Relaxed crystal structures

Ti53InC27N27 (P1), relaxed in r2SCAN:
{"group": "P1", "cell": {"a": 10.929, "b": 10.921, "c": 10.949, "alpha": 65.04, "beta": 115.11, "gamma": 94.41}, "sites": [["In", "1a", 0.0648, 0.1, 0.4117], ["Ti", "1a", 0.8235, 0.0093, 0.0341], ["Ti", "1a", 0.8795, 0.953, 0.8157], ["Ti", "1a", 0.6384, 0.861, 0.4432], ["Ti", "1a", 0.6948, 0.8049, 0.2235], ["Ti", "1a", 0.4544, 0.713, 0.851], ["Ti", "1a", 0.5098, 0.6563, 0.6308], ["Ti", "1a", 0.2687, 0.5654, 0.2582], ["Ti", "1a", 0.3246, 0.5093, 0.0383], ["Ti", "1a", 0.0833, 0.4168, 0.6657], ["Ti", "1a", 0.1406, 0.3622, 0.4473], ["Ti", "1a", 0.8971, 0.2704, 0.0697], ["Ti", "1a", 0.9533, 0.2127, 0.8527], ["Ti", "1a", 0.7095, 0.1212, 0.4806], ["Ti", "1a", 0.7656, 0.0643, 0.2597], ["Ti", "1a", 0.5285, 0.9723, 0.8884], ["Ti", "1a", 0.583, 0.9158, 0.6681], ["Ti", "1a", 0.3425, 0.8241, 0.295], ["Ti", "1a", 0.3987, 0.7675, 0.0764], ["Ti", "1a", 0.1583, 0.6721, 0.7049], ["Ti", "1a", 0.2133, 0.6196, 0.4826], ["Ti", "1a", 0.9722, 0.5302, 0.1085], ["Ti", "1a", 0.0274, 0.4721, 0.8894], ["Ti", "1a", 0.7868, 0.3806, 0.5174], ["Ti", "1a", 0.8397, 0.3247, 0.2969], ["Ti", "1a", 0.6028, 0.2321, 0.925], ["Ti", "1a", 0.6581, 0.1757, 0.7052], ["Ti", "1a", 0.417, 0.0838, 0.3308], ["Ti", "1a", 0.4718, 0.0265, 0.1121], ["Ti", "1a", 0.2334, 0.9342, 0.7425], ["Ti", "1a", 0.2884, 0.8759, 0.5212], ["Ti", "1a", 0.0464, 0.7874, 0.1471], ["Ti", "1a", 0.1018, 0.7313, 0.927], ["Ti", "1a", 0.8608, 0.6389, 0.5543], ["Ti", "1a", 0.9165, 0.5821, 0.3345], ["Ti", "1a", 0.676, 0.4914, 0.9617], ["Ti", "1a", 0.731, 0.4353, 0.7408], ["Ti", "1a", 0.4903, 0.3439, 0.3689], ["Ti", "1a", 0.5456, 0.2868, 0.1484], ["Ti", "1a", 0.3082, 0.1963, 0.7798], ["Ti", "1a", 0.3639, 0.1393, 0.5588], ["Ti", "1a", 0.1208, 0.0464, 0.1817], ["Ti", "1a", 0.1761, 0.9901, 0.9638], ["Ti", "1a", 0.934, 0.8968, 0.5925], ["Ti", "1a", 0.991, 0.8388, 0.3724], ["Ti", "1a", 0.7503, 0.7506, 0.9988], ["Ti", "1a", 0.805, 0.6939, 0.7789], ["Ti", "1a", 0.5648, 0.6025, 0.406], ["Ti", "1a", 0.62, 0.5465, 0.1862], ["Ti", "1a", 0.3805, 0.4543, 0.814], ["Ti", "1a", 0.4358, 0.3981, 0.5941], ["Ti", "1a", 0.1952, 0.3078, 0.2188], ["Ti", "1a", 0.2497, 0.2503, 0.0004], ["Ti", "1a", 0.0086, 0.1588, 0.6299], ["C", "1a", 0, 0.0001, -0.0008], ["C", "1a", 0.8151, 0.8518, 0.4076], ["C", "1a", 0.6295, 0.7037, 0.8146], ["C", "1a", 0.4445, 0.5556, 0.2222], ["C", "1a", 0.2599, 0.4075, 0.6302], ["C", "1a", 0.0741, 0.2594, 0.0366], ["C", "1a", 0.8801, 0.1119, 0.4453], ["C", "1a", 0.7032, 0.9628, 0.8511], ["C", "1a", 0.5186, 0.8146, 0.2593], ["C", "1a", 0.334, 0.6659, 0.6673], ["C", "1a", 0.1483, 0.519, 0.0736], ["C", "1a", 0.963, 0.3699, 0.4815], ["C", "1a", 0.7776, 0.2225, 0.8883], ["C", "1a", 0.5925, 0.074, 0.296], ["C", "1a", 0.4071, 0.9258, 0.7037], ["C", "1a", 0.2223, 0.7778, 0.1109], ["C", "1a", 0.037, 0.6288, 0.5187], ["C", "1a", 0.8516, 0.4819, 0.9253], ["C", "1a", 0.6662, 0.3339, 0.3333], ["C", "1a", 0.4821, 0.1853, 0.7413], ["C", "1a", 0.2965, 0.0367, 0.1479], ["C", "1a", 0.1135, 0.8784, 0.5621], ["C", "1a", 0.9257, 0.7415, 0.9621], ["C", "1a", 0.7406, 0.5926, 0.3703], ["C", "1a", 0.556, 0.4446, 0.778], ["C", "1a", 0.3704, 0.2967, 0.1848], ["C", "1a", 0.1912, 0.1508, 0.6012], ["N", "1a", 0.9403, 0.0542, 0.2141], ["N", "1a", 0.7589, 0.907, 0.6296], ["N", "1a", 0.574, 0.7591, 0.037], ["N", "1a", 0.3891, 0.6111, 0.4445], ["N", "1a", 0.2041, 0.4622, 0.8525], ["N", "1a", 0.0169, 0.3233, 0.2525], ["N", "1a", 0.8329, 0.1671, 0.6664], ["N", "1a", 0.6483, 0.0183, 0.0742], ["N", "1a", 0.4629, 0.8698, 0.4814], ["N", "1a", 0.2783, 0.7218, 0.8895], ["N", "1a", 0.0927, 0.5742, 0.2962], ["N", "1a", 0.9072, 0.4258, 0.7035], ["N", "1a", 0.7224, 0.2779, 0.1114], ["N", "1a", 0.5363, 0.1297, 0.5185], ["N", "1a", 0.3525, 0.9811, 0.9265], ["N", "1a", 0.1668, 0.833, 0.3334], ["N", "1a", 0.9813, 0.6849, 0.7408], ["N", "1a", 0.7959, 0.5373, 0.1479], ["N", "1a", 0.611, 0.3891, 0.5555], ["N", "1a", 0.4268, 0.2409, 0.9638], ["N", "1a", 0.2469, 0.0929, 0.3676], ["N", "1a", 0.0555, 0.9446, 0.7773], ["N", "1a", 0.8702, 0.796, 0.185], ["N", "1a", 0.6853, 0.6481, 0.5926], ["N", "1a", 0.5005, 0.5, 0.0004], ["N", "1a", 0.3148, 0.352, 0.4076], ["N", "1a", 0.1298, 0.2036, 0.8152]]}

Ti53AgC27N27 (P1), relaxed in r2SCAN:
{"group": "P1", "cell": {"a": 10.927, "b": 10.919, "c": 10.948, "alpha": 65.04, "beta": 115.1, "gamma": 94.41}, "sites": [["Ag", "1a", 0.0645, 0.0921, 0.4304], ["Ti", "1a", 0.8229, 0.0091, 0.0334], ["Ti", "1a", 0.8784, 0.9541, 0.814], ["Ti", "1a", 0.6395, 0.8614, 0.4431], ["Ti", "1a", 0.6953, 0.8053, 0.223], ["Ti", "1a", 0.4539, 0.713, 0.8509], ["Ti", "1a", 0.5095, 0.6566, 0.6306], ["Ti", "1a", 0.2678, 0.5654, 0.2581], ["Ti", "1a", 0.3244, 0.5083, 0.0392], ["Ti", "1a", 0.0833, 0.416, 0.6662], ["Ti", "1a", 0.1399, 0.3588, 0.4465], ["Ti", "1a", 0.8998, 0.268, 0.0752], ["Ti", "1a", 0.9534, 0.2126, 0.8535], ["Ti", "1a", 0.7097, 0.121, 0.4808], ["Ti", "1a", 0.7711, 0.0648, 0.2616], ["Ti", "1a", 0.5277, 0.9724, 0.8871], ["Ti", "1a", 0.5812, 0.9161, 0.6664], ["Ti", "1a", 0.3426, 0.825, 0.2952], ["Ti", "1a", 0.3986, 0.7676, 0.0763], ["Ti", "1a", 0.1583, 0.6713, 0.706], ["Ti", "1a", 0.2131, 0.6194, 0.483], ["Ti", "1a", 0.9719, 0.5312, 0.108], ["Ti", "1a", 0.0272, 0.4713, 0.8907], ["Ti", "1a", 0.7864, 0.38, 0.5172], ["Ti", "1a", 0.8432, 0.3218, 0.298], ["Ti", "1a", 0.604, 0.2317, 0.926], ["Ti", "1a", 0.6567, 0.1758, 0.7047], ["Ti", "1a", 0.4172, 0.0839, 0.3306], ["Ti", "1a", 0.4736, 0.0265, 0.113], ["Ti", "1a", 0.2326, 0.9351, 0.7404], ["Ti", "1a", 0.2851, 0.879, 0.5192], ["Ti", "1a", 0.0459, 0.7887, 0.1463], ["Ti", "1a", 0.1018, 0.7319, 0.9264], ["Ti", "1a", 0.8613, 0.639, 0.5544], ["Ti", "1a", 0.9169, 0.5823, 0.334], ["Ti", "1a", 0.677, 0.4915, 0.9622], ["Ti", "1a", 0.7316, 0.4351, 0.7415], ["Ti", "1a", 0.4892, 0.3434, 0.3687], ["Ti", "1a", 0.5471, 0.2866, 0.1493], ["Ti", "1a", 0.3089, 0.1958, 0.781], ["Ti", "1a", 0.3588, 0.139, 0.5559], ["Ti", "1a", 0.1195, 0.0474, 0.185], ["Ti", "1a", 0.1759, 0.9906, 0.9639], ["Ti", "1a", 0.9351, 0.898, 0.5914], ["Ti", "1a", 0.9922, 0.8422, 0.3728], ["Ti", "1a", 0.7495, 0.7512, 0.9974], ["Ti", "1a", 0.8048, 0.6945, 0.7782], ["Ti", "1a", 0.5648, 0.6025, 0.4061], ["Ti", "1a", 0.6203, 0.5461, 0.1862], ["Ti", "1a", 0.3813, 0.454, 0.8148], ["Ti", "1a", 0.4358, 0.3977, 0.5944], ["Ti", "1a", 0.193, 0.3048, 0.2216], ["Ti", "1a", 0.2501, 0.2495, 0.002], ["Ti", "1a", 0.0096, 0.1584, 0.6289], ["C", "1a", 0.0001, 0.0003, -0.0012], ["C", "1a", 0.8161, 0.8523, 0.4075], ["C", "1a", 0.6291, 0.7039, 0.8141], ["C", "1a", 0.4444, 0.5555, 0.2224], ["C", "1a", 0.2599, 0.4077, 0.6302], ["C", "1a", 0.0741, 0.259, 0.0376], ["C", "1a", 0.8763, 0.1126, 0.4453], ["C", "1a", 0.7022, 0.963, 0.8497], ["C", "1a", 0.519, 0.8146, 0.2593], ["C", "1a", 0.3341, 0.6657, 0.6673], ["C", "1a", 0.1484, 0.5191, 0.0737], ["C", "1a", 0.9634, 0.3693, 0.4815], ["C", "1a", 0.7774, 0.2227, 0.8879], ["C", "1a", 0.5933, 0.0739, 0.2955], ["C", "1a", 0.4058, 0.9262, 0.7027], ["C", "1a", 0.2222, 0.7782, 0.1109], ["C", "1a", 0.037, 0.6284, 0.5186], ["C", "1a", 0.8516, 0.4821, 0.925], ["C", "1a", 0.6664, 0.3342, 0.3332], ["C", "1a", 0.4821, 0.1853, 0.7411], ["C", "1a", 0.2967, 0.0366, 0.1479], ["C", "1a", 0.1147, 0.8736, 0.5647], ["C", "1a", 0.9254, 0.7426, 0.9611], ["C", "1a", 0.7409, 0.5925, 0.3702], ["C", "1a", 0.5562, 0.4445, 0.7781], ["C", "1a", 0.3706, 0.2968, 0.1848], ["C", "1a", 0.194, 0.1524, 0.6047], ["N", "1a", 0.9372, 0.0533, 0.2079], ["N", "1a", 0.7589, 0.9068, 0.6297], ["N", "1a", 0.5739, 0.759, 0.0369], ["N", "1a", 0.3888, 0.6111, 0.4445], ["N", "1a", 0.2042, 0.4621, 0.8527], ["N", "1a", 0.0156, 0.3297, 0.2474], ["N", "1a", 0.8327, 0.1675, 0.6666], ["N", "1a", 0.648, 0.0182, 0.0738], ["N", "1a", 0.4631, 0.8695, 0.4812], ["N", "1a", 0.2785, 0.7215, 0.8903], ["N", "1a", 0.0926, 0.5751, 0.2961], ["N", "1a", 0.9073, 0.4257, 0.7037], ["N", "1a", 0.7236, 0.2773, 0.1122], ["N", "1a", 0.5367, 0.1298, 0.5183], ["N", "1a", 0.3528, 0.9808, 0.9273], ["N", "1a", 0.1664, 0.8337, 0.3335], ["N", "1a", 0.9811, 0.6846, 0.7411], ["N", "1a", 0.7957, 0.5379, 0.1476], ["N", "1a", 0.6108, 0.3891, 0.5555], ["N", "1a", 0.4272, 0.2409, 0.9638], ["N", "1a", 0.2516, 0.0931, 0.3654], ["N", "1a", 0.0556, 0.9451, 0.7763], ["N", "1a", 0.8699, 0.7959, 0.1844], ["N", "1a", 0.6852, 0.6481, 0.5925], ["N", "1a", 0.5006, 0.4998, 0.0006], ["N", "1a", 0.314, 0.3513, 0.4077], ["N", "1a", 0.1295, 0.2037, 0.8158]]}

Ti53AlC27N27 (P1), relaxed in r2SCAN:
{"group": "P1", "cell": {"a": 10.901, "b": 10.893, "c": 10.92, "alpha": 65.04, "beta": 115.11, "gamma": 94.41}, "sites": [["Al", "1a", 0.0648, 0.102, 0.4069], ["Ti", "1a", 0.8238, 0.0096, 0.0352], ["Ti", "1a", 0.8798, 0.9528, 0.8159], ["Ti", "1a", 0.639, 0.8616, 0.4434], ["Ti", "1a", 0.6952, 0.8054, 0.2235], ["Ti", "1a", 0.4535, 0.7135, 0.8503], ["Ti", "1a", 0.5094, 0.6568, 0.6307], ["Ti", "1a", 0.2684, 0.565, 0.2582], ["Ti", "1a", 0.3242, 0.5089, 0.0383], ["Ti", "1a", 0.0835, 0.4165, 0.6657], ["Ti", "1a", 0.1394, 0.3597, 0.4462], ["Ti", "1a", 0.8985, 0.2688, 0.073], ["Ti", "1a", 0.9535, 0.2122, 0.8532], ["Ti", "1a", 0.7119, 0.1209, 0.4804], ["Ti", "1a", 0.7685, 0.0648, 0.261], ["Ti", "1a", 0.5276, 0.9727, 0.8879], ["Ti", "1a", 0.5829, 0.9165, 0.6679], ["Ti", "1a", 0.3423, 0.8247, 0.2951], ["Ti", "1a", 0.3984, 0.7679, 0.0756], ["Ti", "1a", 0.1576, 0.6751, 0.7032], ["Ti", "1a", 0.213, 0.62, 0.4826], ["Ti", "1a", 0.9722, 0.5291, 0.1095], ["Ti", "1a", 0.0277, 0.4716, 0.8902], ["Ti", "1a", 0.7873, 0.38, 0.5174], ["Ti", "1a", 0.8424, 0.3227, 0.2977], ["Ti", "1a", 0.6027, 0.2318, 0.9253], ["Ti", "1a", 0.6577, 0.1756, 0.705], ["Ti", "1a", 0.417, 0.0837, 0.3319], ["Ti", "1a", 0.4719, 0.0271, 0.1122], ["Ti", "1a", 0.2311, 0.9362, 0.7387], ["Ti", "1a", 0.2861, 0.8789, 0.5196], ["Ti", "1a", 0.0463, 0.7877, 0.1474], ["Ti", "1a", 0.1018, 0.7311, 0.9267], ["Ti", "1a", 0.8614, 0.6395, 0.5545], ["Ti", "1a", 0.9168, 0.5821, 0.3346], ["Ti", "1a", 0.6764, 0.491, 0.9623], ["Ti", "1a", 0.7313, 0.4348, 0.7416], ["Ti", "1a", 0.4904, 0.343, 0.3693], ["Ti", "1a", 0.5461, 0.2863, 0.1492], ["Ti", "1a", 0.3064, 0.1953, 0.7775], ["Ti", "1a", 0.3606, 0.1388, 0.5567], ["Ti", "1a", 0.1204, 0.0469, 0.184], ["Ti", "1a", 0.176, 0.9905, 0.9636], ["Ti", "1a", 0.9357, 0.8993, 0.5907], ["Ti", "1a", 0.9915, 0.8421, 0.3722], ["Ti", "1a", 0.7502, 0.7504, 0.9991], ["Ti", "1a", 0.8054, 0.6938, 0.7788], ["Ti", "1a", 0.5649, 0.6024, 0.4063], ["Ti", "1a", 0.6203, 0.546, 0.1863], ["Ti", "1a", 0.38, 0.4541, 0.8139], ["Ti", "1a", 0.435, 0.3976, 0.5939], ["Ti", "1a", 0.1941, 0.3058, 0.221], ["Ti", "1a", 0.2497, 0.2499, 0.0012], ["Ti", "1a", 0.0093, 0.1578, 0.6276], ["C", "1a", -0.0001, 0.0001, 0.0001], ["C", "1a", 0.8151, 0.852, 0.4075], ["C", "1a", 0.6296, 0.7038, 0.8147], ["C", "1a", 0.4445, 0.5555, 0.2222], ["C", "1a", 0.2594, 0.407, 0.6297], ["C", "1a", 0.0741, 0.2593, 0.0367], ["C", "1a", 0.8894, 0.1113, 0.4437], ["C", "1a", 0.7038, 0.963, 0.852], ["C", "1a", 0.5186, 0.8148, 0.2593], ["C", "1a", 0.3332, 0.6667, 0.6667], ["C", "1a", 0.148, 0.5183, 0.0743], ["C", "1a", 0.9631, 0.37, 0.4814], ["C", "1a", 0.778, 0.2219, 0.8892], ["C", "1a", 0.5927, 0.0742, 0.2965], ["C", "1a", 0.4071, 0.926, 0.7035], ["C", "1a", 0.2223, 0.7778, 0.111], ["C", "1a", 0.0372, 0.6297, 0.5186], ["C", "1a", 0.8521, 0.4814, 0.9263], ["C", "1a", 0.6669, 0.3331, 0.3335], ["C", "1a", 0.4812, 0.1851, 0.7407], ["C", "1a", 0.2963, 0.037, 0.1485], ["C", "1a", 0.111, 0.8897, 0.5546], ["C", "1a", 0.926, 0.7405, 0.963], ["C", "1a", 0.7408, 0.5925, 0.3704], ["C", "1a", 0.5557, 0.4445, 0.7779], ["C", "1a", 0.3702, 0.296, 0.1854], ["C", "1a", 0.1849, 0.1482, 0.5915], ["N", "1a", 0.9477, 0.0571, 0.226], ["N", "1a", 0.7594, 0.9076, 0.6294], ["N", "1a", 0.5741, 0.7592, 0.037], ["N", "1a", 0.389, 0.6111, 0.4445], ["N", "1a", 0.2037, 0.4631, 0.8517], ["N", "1a", 0.0198, 0.3097, 0.2621], ["N", "1a", 0.8333, 0.1666, 0.6662], ["N", "1a", 0.6488, 0.0185, 0.0744], ["N", "1a", 0.4625, 0.8707, 0.4813], ["N", "1a", 0.2776, 0.7224, 0.8886], ["N", "1a", 0.0925, 0.5735, 0.2962], ["N", "1a", 0.9073, 0.4258, 0.7036], ["N", "1a", 0.7222, 0.2778, 0.1113], ["N", "1a", 0.5365, 0.1294, 0.5181], ["N", "1a", 0.3518, 0.9816, 0.9256], ["N", "1a", 0.1667, 0.8332, 0.3334], ["N", "1a", 0.9817, 0.6855, 0.7405], ["N", "1a", 0.7967, 0.5367, 0.1483], ["N", "1a", 0.6112, 0.3888, 0.5557], ["N", "1a", 0.4259, 0.2406, 0.9628], ["N", "1a", 0.2361, 0.0933, 0.3703], ["N", "1a", 0.0555, 0.9446, 0.7772], ["N", "1a", 0.8705, 0.7967, 0.1852], ["N", "1a", 0.6853, 0.6482, 0.5927], ["N", "1a", 0.5002, 0.4999, 0.0002], ["N", "1a", 0.3148, 0.3518, 0.4075], ["N", "1a", 0.1298, 0.2034, 0.8146]]}

YTi53C27N27 (P1), relaxed in r2SCAN:
{"group": "P1", "cell": {"a": 10.942, "b": 10.933, "c": 10.96, "alpha": 65.04, "beta": 115.11, "gamma": 94.41}, "sites": [["Y", "1a", 0.0651, 0.1044, 0.4013], ["Ti", "1a", 0.8235, 0.0093, 0.0344], ["Ti", "1a", 0.8793, 0.9534, 0.8156], ["Ti", "1a", 0.6384, 0.8609, 0.4431], ["Ti", "1a", 0.6943, 0.8046, 0.2233], ["Ti", "1a", 0.4545, 0.7129, 0.8513], ["Ti", "1a", 0.5097, 0.6564, 0.6308], ["Ti", "1a", 0.2691, 0.5658, 0.2581], ["Ti", "1a", 0.3247, 0.5093, 0.0382], ["Ti", "1a", 0.0833, 0.417, 0.6658], ["Ti", "1a", 0.1406, 0.3635, 0.4473], ["Ti", "1a", 0.8955, 0.2719, 0.0671], ["Ti", "1a", 0.9535, 0.2129, 0.8522], ["Ti", "1a", 0.7101, 0.1209, 0.481], ["Ti", "1a", 0.7647, 0.0637, 0.259], ["Ti", "1a", 0.5286, 0.9721, 0.8884], ["Ti", "1a", 0.5833, 0.9154, 0.6681], ["Ti", "1a", 0.3427, 0.8238, 0.295], ["Ti", "1a", 0.3984, 0.7677, 0.0759], ["Ti", "1a", 0.1583, 0.6725, 0.7052], ["Ti", "1a", 0.2133, 0.6195, 0.4827], ["Ti", "1a", 0.972, 0.5298, 0.1088], ["Ti", "1a", 0.0275, 0.4721, 0.8892], ["Ti", "1a", 0.7867, 0.3805, 0.5175], ["Ti", "1a", 0.839, 0.3258, 0.2966], ["Ti", "1a", 0.602, 0.2323, 0.9246], ["Ti", "1a", 0.6578, 0.1755, 0.7052], ["Ti", "1a", 0.4171, 0.0836, 0.3314], ["Ti", "1a", 0.472, 0.0266, 0.1123], ["Ti", "1a", 0.2331, 0.9341, 0.7424], ["Ti", "1a", 0.2895, 0.8751, 0.5218], ["Ti", "1a", 0.0464, 0.7871, 0.1467], ["Ti", "1a", 0.1017, 0.7311, 0.9271], ["Ti", "1a", 0.8608, 0.6387, 0.5544], ["Ti", "1a", 0.9162, 0.5825, 0.3345], ["Ti", "1a", 0.6755, 0.4916, 0.9612], ["Ti", "1a", 0.731, 0.4352, 0.7407], ["Ti", "1a", 0.4908, 0.3441, 0.369], ["Ti", "1a", 0.5457, 0.2869, 0.1486], ["Ti", "1a", 0.3078, 0.1958, 0.7799], ["Ti", "1a", 0.365, 0.1391, 0.5597], ["Ti", "1a", 0.1213, 0.0458, 0.1801], ["Ti", "1a", 0.176, 0.9899, 0.9638], ["Ti", "1a", 0.9342, 0.8967, 0.5928], ["Ti", "1a", 0.9904, 0.8378, 0.3721], ["Ti", "1a", 0.7501, 0.7507, 0.9985], ["Ti", "1a", 0.8052, 0.694, 0.7787], ["Ti", "1a", 0.5649, 0.6025, 0.4059], ["Ti", "1a", 0.6201, 0.5465, 0.1861], ["Ti", "1a", 0.3803, 0.4543, 0.8139], ["Ti", "1a", 0.4359, 0.3983, 0.594], ["Ti", "1a", 0.1966, 0.3096, 0.2177], ["Ti", "1a", 0.25, 0.2501, 0.0004], ["Ti", "1a", 0.0088, 0.1585, 0.6302], ["C", "1a", 0, -0.0001, -0.0013], ["C", "1a", 0.8145, 0.8511, 0.4074], ["C", "1a", 0.6296, 0.7036, 0.8146], ["C", "1a", 0.4446, 0.5558, 0.2222], ["C", "1a", 0.26, 0.4078, 0.6303], ["C", "1a", 0.0741, 0.2596, 0.0362], ["C", "1a", 0.8793, 0.1117, 0.4461], ["C", "1a", 0.7028, 0.9626, 0.8506], ["C", "1a", 0.5186, 0.8145, 0.2592], ["C", "1a", 0.3342, 0.6656, 0.6675], ["C", "1a", 0.1485, 0.5195, 0.0732], ["C", "1a", 0.9627, 0.3706, 0.4816], ["C", "1a", 0.7773, 0.2228, 0.8876], ["C", "1a", 0.5928, 0.0738, 0.2958], ["C", "1a", 0.4079, 0.9254, 0.7043], ["C", "1a", 0.2223, 0.7777, 0.1108], ["C", "1a", 0.037, 0.6284, 0.5189], ["C", "1a", 0.8513, 0.4824, 0.9245], ["C", "1a", 0.6659, 0.3341, 0.3333], ["C", "1a", 0.4824, 0.1853, 0.7415], ["C", "1a", 0.2967, 0.0365, 0.1475], ["C", "1a", 0.1137, 0.8771, 0.5634], ["C", "1a", 0.9255, 0.7421, 0.9616], ["C", "1a", 0.7405, 0.5926, 0.3703], ["C", "1a", 0.5559, 0.4446, 0.7778], ["C", "1a", 0.3709, 0.297, 0.1845], ["C", "1a", 0.1918, 0.1507, 0.6026], ["N", "1a", 0.937, 0.0523, 0.2108], ["N", "1a", 0.7586, 0.9069, 0.6296], ["N", "1a", 0.574, 0.7591, 0.037], ["N", "1a", 0.3891, 0.611, 0.4444], ["N", "1a", 0.2042, 0.4616, 0.8528], ["N", "1a", 0.0156, 0.3282, 0.2501], ["N", "1a", 0.8327, 0.1671, 0.6666], ["N", "1a", 0.6476, 0.0181, 0.0737], ["N", "1a", 0.4635, 0.8693, 0.4817], ["N", "1a", 0.2784, 0.7216, 0.8897], ["N", "1a", 0.0928, 0.5748, 0.2962], ["N", "1a", 0.9072, 0.4259, 0.7034], ["N", "1a", 0.7217, 0.2784, 0.1105], ["N", "1a", 0.5365, 0.1298, 0.5189], ["N", "1a", 0.3526, 0.981, 0.9268], ["N", "1a", 0.167, 0.8324, 0.3331], ["N", "1a", 0.9813, 0.6846, 0.741], ["N", "1a", 0.7955, 0.5378, 0.1476], ["N", "1a", 0.6109, 0.3893, 0.5554], ["N", "1a", 0.4271, 0.241, 0.9643], ["N", "1a", 0.2516, 0.0918, 0.3682], ["N", "1a", 0.0555, 0.9442, 0.778], ["N", "1a", 0.87, 0.7954, 0.1848], ["N", "1a", 0.6852, 0.6481, 0.5924], ["N", "1a", 0.5004, 0.5001, 0.0002], ["N", "1a", 0.3154, 0.3526, 0.4075], ["N", "1a", 0.1298, 0.2037, 0.8153]]}
